Relaxed structures from a DFT study of one Mo atom on free-standing monolayer 1T-SnS2 with one S vacancy in the upper face

They can include metastable forms and reference structures, such as a clean host or a free molecule. Learned potentials proposed many of the starting structures, and made any amorphous part.

A slab (MoS31Sn16), relaxed in r2SCAN+rVV10:
48
Lattice="14.6204 0 0 -7.3102 12.6617 0 0 0 17" pbc="T T F"
S -0.003 2.089 6.421
S 7.308 8.227 6.984
S -5.513 11.565 7.033
S 5.508 11.563 7.032
S -1.983 5.314 7.096
S 1.979 5.314 7.096
S -0.002 8.483 7.129
S -1.826 11.638 7.148
S 1.821 11.638 7.148
S 7.308 2.1 7.245
S 3.646 2.172 7.23
S 10.97 2.173 7.229
S 5.45 5.205 7.249
S 9.165 5.205 7.249
S -3.65 8.439 7.172
S 3.645 8.44 7.172
Sn -0.003 4.123 7.906
Sn 7.308 10.301 8.243
Sn 1.707 1.064 8.331
Sn 12.914 1.067 8.321
Sn 5.451 7.342 8.619
Sn 9.165 7.341 8.619
Sn -3.628 10.564 8.611
Sn -0.002 10.563 8.609
Sn 3.623 10.566 8.613
Sn 5.46 1.039 8.704
Sn 9.158 1.038 8.704
Sn 7.308 4.191 8.714
Sn -1.781 7.4 8.655
Sn 1.777 7.4 8.655
Sn 3.641 4.223 8.805
Sn 10.976 4.222 8.805
Mo -0.003 2.5 10.016
S -0.002 6.301 9.977
S 5.589 9.577 9.959
S 9.027 9.577 9.959
S -3.723 12.623 10.025
S 3.719 12.623 10.025
S -3.671 6.412 10.143
S 3.666 6.412 10.144
S 7.308 6.372 10.097
S -1.835 9.517 10.087
S 1.83 9.517 10.087
S -0.002 12.637 10.124
S 5.505 3.147 10.193
S 9.111 3.147 10.193
S 2.041 3.325 10.578
S 12.576 3.326 10.579

A slab (MoS31Sn16), relaxed in r2SCAN+rVV10:
48
Lattice="14.6204 0 0 -7.3102 12.6617 0 0 0 17" pbc="T T F"
S -5.558 11.478 6.589
S -0.122 2.36 6.947
S 3.818 2.153 7.099
S 7.361 8.266 7.094
S 9.191 5.048 7.189
S 5.375 11.646 7.207
S 7.391 2.031 7.344
S 5.486 5.221 7.269
S -1.885 5.309 7.345
S 1.839 5.29 7.296
S 3.609 8.411 7.257
S -0.04 8.454 7.347
S -3.691 8.471 7.396
S -1.829 11.555 7.411
S 1.82 11.595 7.387
S 11.158 1.978 7.573
Sn 1.722 0.981 7.686
Sn 7.284 10.503 8.094
Sn 9.174 7.114 8.48
Sn -0.021 4.205 8.717
Sn 3.616 4.172 8.736
Sn 7.307 4.152 8.738
Sn 5.42 7.335 8.695
Sn 5.531 1.04 8.762
Sn -1.818 7.378 8.847
Sn 1.816 7.373 8.777
Sn 3.679 10.517 8.782
Sn 9.222 0.993 8.914
Sn 11.018 4.144 8.864
Sn 0.017 10.521 8.869
Sn -3.647 10.598 8.99
Sn 13.027 1.003 9.181
S 5.571 9.434 10.026
S 7.376 6.379 10.095
S 1.753 3.126 10.235
S 5.472 3.175 10.203
S 0.015 6.299 10.239
S 3.668 6.263 10.211
S 10.852 6.373 10.217
S -6.191 11.039 10.194
Mo 1.495 0.708 10.31
S 9.114 3.177 10.284
S 1.866 9.455 10.267
S 0.003 12.651 10.311
S 3.732 0.199 10.411
S -1.806 3.356 10.388
S -1.76 9.406 10.366
S 3.659 12.538 10.387

A slab (MoS31Sn16), relaxed in r2SCAN+rVV10:
48
Lattice="14.6204 0 0 -7.3102 12.6617 0 0 0 17" pbc="T T F"
Mo 12.795 1.054 6.701
S 0.032 2.365 6.872
S 5.281 11.45 6.872
S 10.824 2.192 7.074
S 3.619 2.094 7.34
S 7.285 2.095 7.308
S -1.827 5.311 7.304
S 1.834 5.315 7.251
S 5.505 5.263 7.273
S 9.138 5.305 7.308
S 3.625 8.417 7.251
S -0.034 8.461 7.302
S 7.307 8.48 7.34
S -5.45 11.585 7.324
S 1.798 11.588 7.304
S -3.683 8.463 7.361
S -1.861 11.619 7.36
Sn 9.151 1.024 8.748
Sn 3.657 4.237 8.741
Sn 7.318 4.216 8.746
Sn 10.999 4.224 8.748
Sn 0.023 4.27 8.729
Sn 1.811 7.395 8.734
Sn 5.469 7.376 8.741
Sn 3.624 10.506 8.729
Sn 1.801 1.081 8.809
Sn 5.473 1.063 8.813
Sn -1.845 7.416 8.798
Sn 9.126 7.389 8.814
Sn -3.693 10.573 8.836
Sn -0.035 10.551 8.797
Sn 7.274 10.561 8.809
Sn 13.27 0.778 9.326
S -1.735 3.134 10.217
S 9.189 3.135 10.186
S 5.5 3.183 10.231
S 1.813 3.329 10.247
S -0.004 6.35 10.216
S 3.664 6.326 10.19
S 7.303 6.306 10.231
S 5.336 9.429 10.246
S 1.809 9.49 10.216
S 3.727 12.597 10.217
S 3.642 0.02 10.299
S 7.347 0.017 10.254
S 10.968 6.29 10.255
S -1.862 9.516 10.281
S 9.113 9.497 10.299

A slab (MoS31Sn16, net moment 2 μB), relaxed in r2SCAN+rVV10:
48
Lattice="14.6204 0 0 -7.3102 12.6617 0 0 0 17" pbc="T T F"
Mo 14.617 0 6.06
S 0 1.973 6.981
S -5.606 11.679 6.986
S 5.602 11.681 6.997
S 3.695 2.139 7.831
S 10.93 2.139 7.835
S 7.311 8.405 7.837
S 7.312 2.078 7.874
S -1.79 5.288 7.924
S 1.792 5.289 7.923
S 5.451 5.301 7.876
S 9.172 5.3 7.876
S -3.629 8.473 7.922
S 3.633 8.474 7.925
S -1.838 11.577 7.921
S 1.842 11.577 7.923
S 0.002 8.446 7.954
Sn 1.767 1.024 9.156
Sn 12.857 1.027 9.164
Sn 7.311 10.629 9.168
Sn 5.474 1.069 9.332
Sn 9.149 1.069 9.335
Sn 3.659 4.213 9.333
Sn 7.311 4.226 9.342
Sn 10.964 4.213 9.335
Sn 5.497 7.395 9.337
Sn 9.126 7.396 9.335
Sn -1.84 7.383 9.385
Sn 1.844 7.383 9.387
Sn 0.002 10.574 9.385
Sn 0.002 4.379 9.574
Sn -3.522 10.48 9.571
Sn 3.526 10.481 9.573
S 3.62 0.025 10.771
S 7.311 0.021 10.813
S 11.002 0.026 10.775
S 1.829 3.129 10.773
S 12.793 3.134 10.777
S 5.459 3.156 10.81
S 9.163 3.157 10.812
S 3.669 6.327 10.815
S 10.954 6.329 10.814
S 7.312 6.363 10.813
S 5.518 9.521 10.779
S 9.107 9.521 10.777
S 0.001 6.431 10.94
S -1.745 9.455 10.939
S 1.749 9.456 10.94

A slab (MoS31Sn16), relaxed in r2SCAN+rVV10:
48
Lattice="14.6204 0 0 -7.3102 12.6617 0 0 0 17" pbc="T T F"
Sn 2.115 1.225 6.11
S 4.016 2.321 7.447
S 0.111 2.058 7.532
S -5.472 11.732 7.532
S 7.395 2.095 7.842
S -1.847 5.274 7.773
S 1.811 5.296 7.754
S 9.13 5.274 7.84
S 5.511 5.36 7.841
S -3.667 8.426 7.771
S 0.009 8.449 7.815
S -1.82 11.587 7.755
S 3.66 8.435 7.902
S 5.368 11.544 7.89
S 1.823 11.617 7.902
S 11.087 2.046 7.96
S 7.313 8.584 7.959
Mo 1.143 0.661 9.238
Sn 5.414 1.029 9.165
Sn -0.025 4.23 9.206
Sn 3.597 4.178 9.162
Sn -1.832 7.387 9.244
Sn -3.663 10.529 9.203
Sn 7.291 4.212 9.279
Sn 10.965 4.21 9.31
Sn 1.826 7.385 9.303
Sn 9.127 7.394 9.309
Sn -0.004 10.553 9.303
Sn 9.146 1.055 9.374
Sn 5.485 7.397 9.373
Sn 3.644 10.548 9.372
Sn 12.861 0.977 9.486
Sn 7.273 10.654 9.484
S 3.284 0.036 10.414
S 1.671 2.829 10.414
S 5.365 3.1 10.648
S 7.187 0.01 10.744
S 3.601 6.223 10.743
S -3.651 6.336 10.728
S -0.002 6.311 10.707
S -1.849 9.508 10.706
S 9.102 3.18 10.789
S -1.81 3.283 10.772
S 7.303 6.297 10.788
S -5.374 9.457 10.77
S 1.807 9.487 10.795
S 5.464 9.498 10.89
S 3.645 12.649 10.89

A slab (MoS31Sn16), relaxed in r2SCAN+rVV10:
48
Lattice="14.6204 0 0 -7.3102 12.6617 0 0 0 17" pbc="T T F"
Sn 2.128 0.978 5.97
S -0.093 1.911 6.878
S 3.925 2.271 7.229
S -5.52 11.508 7.373
S 1.861 5.382 7.461
S 5.709 5.487 7.462
S -1.838 11.597 7.53
S 5.44 11.584 7.503
S 7.374 2.174 7.617
S -0.028 8.456 7.595
S 3.712 8.502 7.62
S 1.823 11.709 7.624
S -3.668 8.466 7.742
S 9.223 5.337 7.775
S 11.03 2.164 7.932
S -1.792 5.225 7.886
S 7.357 8.628 7.893
Mo 0.176 0.252 8.375
Sn 3.801 4.419 8.576
Sn 5.449 1.069 8.936
Sn 1.835 7.438 9.009
Sn 0.023 10.587 9.04
Sn 3.699 10.65 9.02
Sn 7.325 4.275 9.101
Sn 5.481 7.454 9.145
Sn -3.607 10.63 9.133
Sn 9.081 1.104 9.179
Sn -1.795 7.418 9.177
Sn 9.158 7.434 9.262
Sn 0.088 4.19 9.386
Sn 10.953 4.289 9.373
Sn 7.24 10.476 9.633
Sn 12.602 1.218 9.676
S 1.348 1.048 10
S 5.24 3.241 10.301
S 3.72 0.064 10.443
S 3.626 6.23 10.409
S 7.221 0.058 10.515
S 1.865 9.551 10.473
S 7.249 6.344 10.63
S 0.086 6.481 10.619
S -1.779 9.57 10.559
S 8.983 3.208 10.686
S -3.654 6.431 10.736
S 5.316 9.441 10.767
S -5.326 9.536 10.759
S 3.501 12.602 10.754
S 12.582 3.283 11.03

A slab (MoS31Sn16), relaxed in r2SCAN+rVV10:
48
Lattice="14.6204 0 0 -7.3102 12.6617 0 0 0 17" pbc="T T F"
Sn 2.068 1.089 6.028
S -0.21 1.978 6.924
S 3.924 2.264 7.342
S 1.915 5.378 7.476
S 5.731 5.493 7.536
S -5.485 11.653 7.463
S 5.407 11.64 7.557
S 7.334 2.155 7.722
S -0.017 8.455 7.662
S 3.731 8.503 7.676
S -1.84 11.572 7.677
S 1.82 11.691 7.707
S -1.882 5.282 7.816
S 9.2 5.352 7.837
S -3.674 8.529 7.867
S 10.987 2.146 7.973
S 7.383 8.661 7.975
Mo 0.121 0.282 8.389
Sn 3.835 4.409 8.645
Sn 5.42 1.04 9.092
Sn 0.052 4.107 9.128
Sn 1.85 7.418 9.055
Sn 0.043 10.571 9.14
Sn 3.704 10.637 9.094
Sn 7.326 4.267 9.186
Sn -1.772 7.38 9.225
Sn 5.505 7.47 9.208
Sn 9.058 1.096 9.254
Sn 9.163 7.437 9.35
Sn 10.945 4.285 9.387
Sn -3.528 10.593 9.365
Sn 12.556 1.195 9.723
Sn 7.287 10.523 9.715
S 1.127 1.4 9.953
S 5.246 3.247 10.406
S 3.643 6.234 10.458
S 1.886 9.508 10.548
S 3.738 0.027 10.586
S 7.246 0.037 10.624
S 0.121 6.311 10.568
S 7.257 6.348 10.707
S -1.696 9.474 10.694
S 9.005 3.211 10.753
S -3.632 6.406 10.785
S 5.346 9.462 10.822
S 3.482 12.589 10.832
S -5.334 9.517 10.886
S 12.657 3.31 10.972

A slab (MoS31Sn16, net moment 4 μB), relaxed in r2SCAN+rVV10:
48
Lattice="14.6204 0 0 -7.3102 12.6617 0 0 0 17" pbc="T T F"
Sn 2.18 1.261 6.116
S 0.074 2.156 7.351
S 5.305 11.506 7.409
S -5.408 11.651 7.351
S 4.037 2.333 7.488
S 1.802 5.319 7.73
S -1.805 11.566 7.73
S -0.013 8.436 7.799
S 3.679 8.417 7.82
S 1.816 11.643 7.819
S 7.356 2.107 7.861
S -1.852 5.235 7.895
S 5.501 5.321 7.862
S 9.135 5.277 7.915
S -3.705 8.444 7.895
S 11.014 2.096 8.01
S 7.32 8.494 8.01
Mo 7.165 12.58 7.975
Sn 5.386 1.01 9.226
Sn 3.566 4.163 9.226
Sn 0.066 4.243 9.291
Sn 7.262 4.195 9.345
Sn -1.819 7.393 9.306
Sn 1.821 7.378 9.252
Sn 3.615 10.53 9.251
Sn -3.605 10.601 9.291
Sn -0.012 10.553 9.251
Sn 9.076 1.06 9.358
Sn 10.93 4.234 9.403
Sn 5.454 7.334 9.359
Sn 9.13 7.353 9.403
Sn 12.678 1.125 9.651
Sn 7.311 10.421 9.651
S 3.563 0.006 10.536
S 1.785 3.087 10.536
S 5.399 3.12 10.705
S 0.004 6.349 10.741
S 3.606 6.294 10.735
S -1.812 9.494 10.741
S 1.82 9.495 10.714
S -0.058 12.641 10.734
S 9.101 3.16 10.845
S -3.643 6.34 10.836
S 7.285 6.305 10.846
S -1.788 3.243 10.884
S -5.398 9.496 10.884
S 5.375 9.477 10.862
S 3.583 12.582 10.861

A slab (MoS31Sn16), relaxed in r2SCAN+rVV10:
48
Lattice="14.6204 0 0 -7.3102 12.6617 0 0 0 17" pbc="T T F"
S 0.004 2.122 6.721
S -5.397 11.63 6.831
S 5.393 11.624 6.838
S -1.937 5.303 7.205
S 1.933 5.304 7.206
S -3.69 8.379 7.229
S -0.002 8.444 7.197
S 3.686 8.382 7.232
S -1.79 11.67 7.231
S 1.789 11.669 7.234
S 7.309 2.111 7.291
S 5.49 5.273 7.295
S 9.126 5.271 7.295
S 3.622 2.094 7.369
S 10.995 2.093 7.371
S 7.308 8.484 7.377
Mo -0.002 0.005 7.452
Sn -0.002 4.217 8.571
Sn -3.648 10.542 8.626
Sn 3.642 10.542 8.632
Sn -1.823 7.383 8.67
Sn 1.818 7.383 8.672
Sn -0.003 10.543 8.679
Sn 5.513 1.064 8.761
Sn 9.103 1.064 8.762
Sn 3.671 4.249 8.764
Sn 7.308 4.22 8.797
Sn 10.945 4.249 8.764
Sn 5.47 7.351 8.763
Sn 9.147 7.351 8.761
Sn 1.955 1.142 9.004
Sn 12.662 1.142 9.007
Sn 7.309 10.4 9.021
S -0.003 6.321 10.102
S -1.826 9.487 10.123
S 1.82 9.487 10.125
S 5.462 3.151 10.247
S 9.155 3.151 10.248
S -3.64 6.346 10.211
S 3.636 6.346 10.212
S -0.002 12.642 10.212
S -1.838 3.225 10.279
S 1.832 3.224 10.278
S 7.308 6.357 10.251
S -5.415 9.462 10.273
S 5.411 9.464 10.273
S -3.614 12.613 10.26
S 3.609 12.612 10.262

A slab (MoS31Sn16), relaxed in r2SCAN+rVV10:
48
Lattice="14.6204 0 0 -7.3102 12.6617 0 0 0 17" pbc="T T F"
S 3.813 2.217 6.495
S 5.361 11.575 6.5
S -0.042 2.035 6.591
S -5.45 11.584 6.572
S 7.273 2.181 6.665
S -1.86 5.222 6.732
S 1.817 5.282 6.656
S 9.098 5.348 6.739
S 5.511 5.352 6.693
S -3.681 8.427 6.724
S -0.048 8.409 6.705
S 3.61 8.383 6.657
S -1.853 11.618 6.678
S 1.76 11.58 6.657
S 10.992 2.087 6.761
S 7.305 8.588 6.778
Mo 12.766 0.975 7.739
Sn 2.001 1.137 7.745
Sn 3.61 10.508 8.026
Sn 5.492 1.078 8.107
Sn 9.038 1.107 8.14
Sn 0.02 4.185 8.105
Sn 3.674 4.281 8.105
Sn -0.03 10.547 8.143
Sn -3.685 10.554 8.137
Sn 10.881 4.238 8.201
Sn 7.287 4.281 8.188
Sn -1.852 7.367 8.192
Sn 1.791 7.38 8.16
Sn 5.476 7.456 8.181
Sn 9.091 7.465 8.223
Sn 7.221 10.775 8.186
S 11.131 0.037 9.394
S 12.896 2.841 9.446
S 3.542 0.079 9.492
S 1.845 3.069 9.49
S 7.239 0.018 9.623
S 5.441 3.179 9.586
S -0.005 6.269 9.622
S 3.625 6.332 9.618
S -1.853 9.525 9.623
S 1.812 9.508 9.588
S 5.373 9.56 9.644
S 9.056 3.235 9.688
S 10.947 6.329 9.672
S 7.267 6.384 9.667
S -5.483 9.583 9.655
Sn 13.472 0.379 10.505

A slab (MoS31Sn16), relaxed in r2SCAN+rVV10:
48
Lattice="14.6204 0 0 -7.3102 12.6617 0 0 0 17" pbc="T T F"
S 5.545 11.474 6.588
S 0.114 2.355 6.949
S 10.791 2.151 7.099
S 7.25 8.262 7.095
S 5.42 5.045 7.192
S -5.385 11.643 7.207
S 7.219 2.03 7.345
S 9.124 5.218 7.271
S -1.848 5.286 7.296
S 1.875 5.307 7.346
S -3.619 8.407 7.256
S 0.03 8.451 7.346
S 3.678 8.465 7.393
S -1.829 11.592 7.386
S 1.819 11.553 7.41
S 3.452 1.975 7.573
Sn 12.887 0.978 7.685
Sn 7.324 10.5 8.091
Sn 5.436 7.112 8.481
Sn 7.303 4.149 8.741
Sn 0.011 4.202 8.718
Sn 10.995 4.169 8.736
Sn 9.19 7.332 8.696
Sn 9.079 1.037 8.762
Sn -1.827 7.37 8.775
Sn 1.808 7.376 8.846
Sn -3.69 10.515 8.78
Sn 5.387 0.99 8.914
Sn 3.592 4.141 8.865
Sn -0.027 10.518 8.867
Sn 3.639 10.594 8.986
Sn 1.581 1.001 9.18
S 9.039 9.43 10.026
S 7.234 6.377 10.097
S -1.763 3.121 10.235
S 9.138 3.171 10.205
S -0.025 6.298 10.238
S 10.942 6.261 10.211
S 3.756 6.372 10.219
S 6.179 11.032 10.194
Mo 13.116 0.702 10.309
S 5.495 3.173 10.286
S -1.876 9.452 10.264
S -0.014 12.647 10.31
S 10.878 0.196 10.412
S 1.796 3.354 10.39
S 1.749 9.403 10.363
S -3.669 12.535 10.386

A slab (MoS31Sn16), relaxed in r2SCAN+rVV10:
48
Lattice="14.6204 0 0 -7.3102 12.6617 0 0 0 17" pbc="T T F"
S -5.231 11.636 6.748
S 5.226 11.636 6.752
S 7.309 8.273 6.99
S 7.309 2.133 7.23
S -0.004 2.158 7.226
S -3.65 8.412 7.213
S -0.003 8.412 7.234
S 3.646 8.414 7.214
S -1.778 11.62 7.167
S 1.771 11.621 7.169
S 3.572 2.072 7.333
S 11.047 2.07 7.343
S 5.459 5.245 7.261
S 9.158 5.244 7.262
S -1.83 5.256 7.308
S 1.824 5.258 7.306
Sn 7.308 10.665 7.54
Sn -3.635 10.592 8.549
Sn 5.471 7.388 8.644
Sn 9.145 7.387 8.646
Sn 3.629 10.595 8.551
Sn 5.477 1.059 8.684
Sn 9.138 1.059 8.688
Sn 7.308 4.221 8.707
Sn -1.816 7.372 8.732
Sn 1.811 7.373 8.732
Sn -0.003 10.542 8.669
Sn 1.705 0.944 8.771
Sn 12.913 0.941 8.79
Sn -0.003 4.177 8.774
Sn 3.627 4.191 8.776
Sn 10.989 4.189 8.781
S 7.305 0.007 10.133
S 7.307 6.431 10.12
S -1.861 9.514 10.111
S 1.855 9.514 10.112
S -5.564 9.693 10.082
S 5.563 9.698 10.082
Mo 7.311 11.266 10.106
S -3.572 12.575 10.148
S 1.817 3.138 10.246
S 5.501 3.171 10.189
S 9.112 3.171 10.192
S -0.002 6.325 10.211
S 3.692 6.375 10.184
S 10.924 6.375 10.186
S 3.559 12.573 10.155
S 12.8 3.142 10.252

A slab (MoS31Sn16), relaxed in r2SCAN+rVV10:
48
Lattice="14.6204 0 0 -7.3102 12.6617 0 0 0 17" pbc="T T F"
Sn 7.314 10.142 6.115
S 5.482 11.518 7.349
S -0.005 2.313 7.409
S -5.482 11.52 7.352
S 7.309 7.999 7.487
S -3.609 8.443 7.729
S 3.606 8.441 7.728
S -1.864 5.268 7.818
S 1.861 5.267 7.819
S -0.002 8.455 7.797
S 7.307 2.113 7.914
S 5.451 5.237 7.862
S 9.161 5.239 7.86
S -1.853 11.649 7.894
S 1.852 11.648 7.893
Mo -0.002 0.166 7.975
S 3.612 2.074 8.013
S 11 2.079 8.005
Sn -1.834 7.397 9.249
Sn 1.831 7.397 9.25
Sn 5.488 7.492 9.225
Sn 9.128 7.492 9.226
Sn -0.002 4.268 9.25
Sn 7.307 4.275 9.345
Sn -3.673 10.485 9.29
Sn -0.001 10.541 9.304
Sn 3.67 10.484 9.286
Sn 5.508 1.077 9.402
Sn 9.109 1.08 9.4
Sn 3.685 4.271 9.359
Sn 10.93 4.274 9.355
Sn 12.674 1.124 9.645
Sn 1.941 1.118 9.656
S 5.531 9.576 10.532
S 9.089 9.571 10.538
S -0.002 6.339 10.713
S -3.665 6.392 10.733
S 3.662 6.393 10.734
S 7.308 6.426 10.705
S -1.817 9.484 10.739
S 1.815 9.484 10.738
S 5.492 3.2 10.845
S 9.125 3.201 10.844
S 0 12.647 10.835
S -1.795 3.269 10.859
S 1.791 3.27 10.863
S -3.61 12.588 10.885
S 3.61 12.591 10.879

A slab (MoS31Sn16, net moment 2 μB), relaxed in r2SCAN+rVV10:
48
Lattice="14.6204 0 0 -7.3102 12.6617 0 0 0 17" pbc="T T F"
S 0.194 1.941 6.013
S 3.866 2.3 6.303
S -1.932 5.422 6.306
S 8.916 5.47 6.304
S -5.399 11.636 6.31
S 11.073 2.241 6.422
S -3.705 8.511 6.399
S -0.029 8.476 6.417
S -1.819 11.693 6.381
S 1.731 11.675 6.441
S 7.408 2.215 6.478
S 3.567 8.419 6.53
S 1.663 5.229 6.6
S 5.415 5.454 6.565
S 7.245 8.63 6.566
S 5.24 11.641 6.57
Sn 2.032 1.219 7.509
Sn 10.775 4.469 7.538
Sn 13.069 1.348 7.607
Sn -1.86 7.441 7.844
Sn 5.548 1.127 7.877
Sn 7.254 4.327 7.941
Sn 9.105 7.508 7.923
Sn 3.408 10.517 7.892
Sn -3.612 10.599 7.854
Sn -0.072 10.6 7.883
Sn 7.536 10.698 7.896
Sn 9.194 1.124 7.989
Sn 3.618 4.32 7.991
Sn 1.708 7.372 7.981
Sn -0.187 4.186 8.115
Sn 5.429 7.542 8.11
S 3.569 0.083 9.22
S 1.908 2.976 9.329
S 9.26 3.349 9.286
S 10.945 6.31 9.275
S -1.874 9.56 9.344
S 7.257 0.061 9.387
S 5.491 3.222 9.387
S -0.136 6.42 9.45
S 7.337 6.416 9.435
S -5.363 9.521 9.412
S 1.642 9.492 9.389
Mo 5.767 11.999 9.387
S 3.557 6.373 9.5
S 3.411 12.471 9.598
S 5.072 9.648 9.662
S 14.228 0.04 10.987

A slab (MoS31Sn16, net moment 2 μB), relaxed in r2SCAN+rVV10:
48
Lattice="14.6204 0 0 -7.3102 12.6617 0 0 0 17" pbc="T T F"
S 5.44 11.474 6.305
S -1.868 5.501 7.263
S -5.492 11.824 7.334
S 1.755 11.825 7.336
S -0.013 2.17 7.379
S 10.894 2.171 7.382
S 3.674 8.324 7.366
S 7.211 8.323 7.367
S -3.716 8.548 7.377
S -0.022 8.549 7.377
S 3.596 2.205 7.542
S 7.287 2.205 7.544
S -1.869 11.734 7.452
S 1.704 5.284 7.565
S 5.444 5.318 7.594
S 9.185 5.281 7.573
Sn 12.751 0.665 7.907
Sn 3.682 10.603 8.281
Sn 7.204 10.601 8.284
Sn -1.869 7.501 8.811
Sn 1.735 7.456 8.921
Sn 9.149 7.455 8.923
Sn -3.708 10.627 8.874
Sn -0.028 10.627 8.875
Sn 5.441 1.14 8.983
Sn 1.762 1.159 8.991
Sn 9.121 1.16 8.993
Sn -0.261 4.313 8.976
Sn 3.568 4.288 9.035
Sn 7.316 4.288 9.038
Sn 11.15 4.308 8.993
Sn 5.442 7.415 9.045
S 1.904 9.646 10.153
S 8.979 9.647 10.153
Mo 5.441 11.694 10.157
S -1.869 9.585 10.315
S 7.292 0.05 10.395
S 3.59 0.05 10.394
S 1.68 3.239 10.448
S -3.634 6.49 10.398
S -0.103 6.485 10.393
S 5.44 3.221 10.481
S 9.196 3.237 10.456
S 3.561 6.424 10.454
S 7.322 6.425 10.456
S 0.004 0.163 10.655
S 10.878 0.162 10.657
S 5.442 9.484 10.695

A slab (MoS31Sn16), relaxed in r2SCAN+rVV10:
48
Lattice="14.6204 0 0 -7.3102 12.6617 0 0 0 17" pbc="T T F"
S 5.496 11.621 6.424
S 0.052 2.111 7.028
S 3.84 2.217 6.985
S -5.462 11.652 7.034
S -1.858 5.265 7.147
S 3.698 8.289 7.096
S -3.68 8.422 7.147
S -0.037 8.421 7.129
S 1.715 11.72 7.098
S 7.385 2.12 7.249
S 10.914 2.073 7.228
S 1.823 5.283 7.172
S 5.528 5.336 7.248
S 9.146 5.28 7.243
S 7.253 8.417 7.229
S -1.824 11.602 7.172
Sn 3.736 10.599 7.908
Sn 2.042 1.181 8.243
Sn 12.847 0.942 8.317
Sn 7.246 10.647 8.334
Sn 5.535 1.052 8.621
Sn -0.028 4.24 8.612
Sn 3.677 4.268 8.619
Sn -1.839 7.38 8.61
Sn -3.652 10.519 8.61
Sn 7.335 4.235 8.713
Sn 10.991 4.209 8.703
Sn 1.79 7.421 8.655
Sn 9.141 7.412 8.701
Sn 0.011 10.502 8.655
Sn 9.141 1.044 8.804
Sn 5.474 7.395 8.803
S 3.53 0.054 9.959
S 1.809 3.03 9.959
S -1.762 3.131 10.024
S 1.853 9.511 9.978
S -5.481 9.572 10.025
Mo 5.147 11.412 10.013
S 5.446 3.146 10.098
S -3.635 6.343 10.123
S -0.016 6.317 10.087
S 3.591 6.278 10.144
S -1.85 9.491 10.088
S -0.077 12.633 10.145
S 9.141 3.197 10.192
S 7.339 6.319 10.191
S 10.721 0.108 10.574
S 5.45 9.23 10.576

A slab (MoS31Sn16, net moment 2 μB), relaxed in r2SCAN+rVV10:
48
Lattice="14.6204 0 0 -7.3102 12.6617 0 0 0 17" pbc="T T F"
S 5.617 11.697 6.164
S 0.054 2.222 6.828
S -1.97 5.448 6.894
S 3.748 8.386 7.022
S 10.87 2.136 7.075
S 1.908 5.264 7.067
S 5.673 5.446 7.084
S 0.012 8.505 7.055
S 7.313 8.493 7.099
S -3.665 8.601 7.132
S 1.778 11.752 7.051
S 9.169 5.359 7.167
S 3.718 2.176 7.291
S 7.344 2.17 7.258
S -1.789 11.674 7.26
S -5.384 12 7.355
Sn 3.891 10.73 7.822
Sn 12.886 0.98 7.957
Sn -0.191 4.313 8.136
Sn 7.267 10.747 8.112
Sn 3.914 4.364 8.366
Sn -1.82 7.48 8.511
Sn 11.005 4.272 8.581
Sn 1.816 7.467 8.552
Sn 9.196 7.509 8.637
Sn 9.179 1.093 8.706
Sn 7.406 4.296 8.671
Sn 5.528 7.515 8.695
Sn 0.068 10.56 8.658
Sn 5.538 1.104 8.751
Sn -3.629 10.638 8.75
Sn 1.867 1.268 9.121
S -1.685 3.159 9.771
S 0.02 6.211 9.853
S 1.886 9.498 9.945
S 3.619 6.27 9.981
S -3.578 6.381 10.023
S -5.546 9.608 9.988
Mo 5.45 11.647 9.994
S 5.499 3.306 10.107
S 9.229 3.257 10.12
S 7.368 6.417 10.1
S -1.777 9.474 10.09
S 7.388 0.025 10.151
S -3.45 12.656 10.302
S 10.86 0.13 10.424
S 5.453 9.406 10.446
S 7.258 12.537 10.835

A slab (MoS31Sn16), relaxed in r2SCAN+rVV10:
48
Lattice="14.6204 0 0 -7.3102 12.6617 0 0 0 17" pbc="T T F"
S 0.029 2.361 6.104
S 3.983 2.117 6.342
S -2.03 5.474 6.392
S 5.362 11.567 6.378
S 1.828 5.431 6.465
S 11.114 2.127 6.638
S 3.692 8.446 6.615
S 0.01 8.526 6.562
S -5.436 11.673 6.578
S -1.758 11.657 6.623
S 1.854 11.683 6.583
S 7.42 2.199 6.693
S 9.077 5.349 6.714
S 7.297 8.409 6.664
S -3.706 8.537 6.651
S 5.355 5.218 6.905
Sn 1.932 1.426 7.344
Sn -0.125 4.456 7.531
Sn 7.041 10.524 7.872
Sn 13.095 0.986 7.995
Sn 11 4.251 8.04
Sn 1.835 7.425 8.03
Sn -1.806 7.492 8.03
Sn 3.628 10.582 8.02
Sn 5.546 1.135 8.088
Sn 9.258 1.1 8.098
Sn -3.515 10.6 8.089
Sn 0.055 10.608 8.065
Sn 7.331 4.252 8.238
Sn 5.407 7.355 8.221
Sn 9.128 7.462 8.176
Sn 3.525 4.174 8.495
Mo -6.103 12.3 9.221
S -1.489 3.26 9.29
S -0.006 6.274 9.375
S 7.377 0.034 9.541
S 11.142 0.024 9.484
S -3.593 6.4 9.53
S 1.842 9.547 9.51
S 5.423 9.522 9.537
S 9.308 3.203 9.594
S -1.73 9.5 9.552
S -5.358 9.845 9.631
S -3.642 12.612 9.584
S 5.66 3.099 9.726
S 7.343 6.42 9.676
S 3.562 6.504 9.707
S 0.174 0.357 10.896
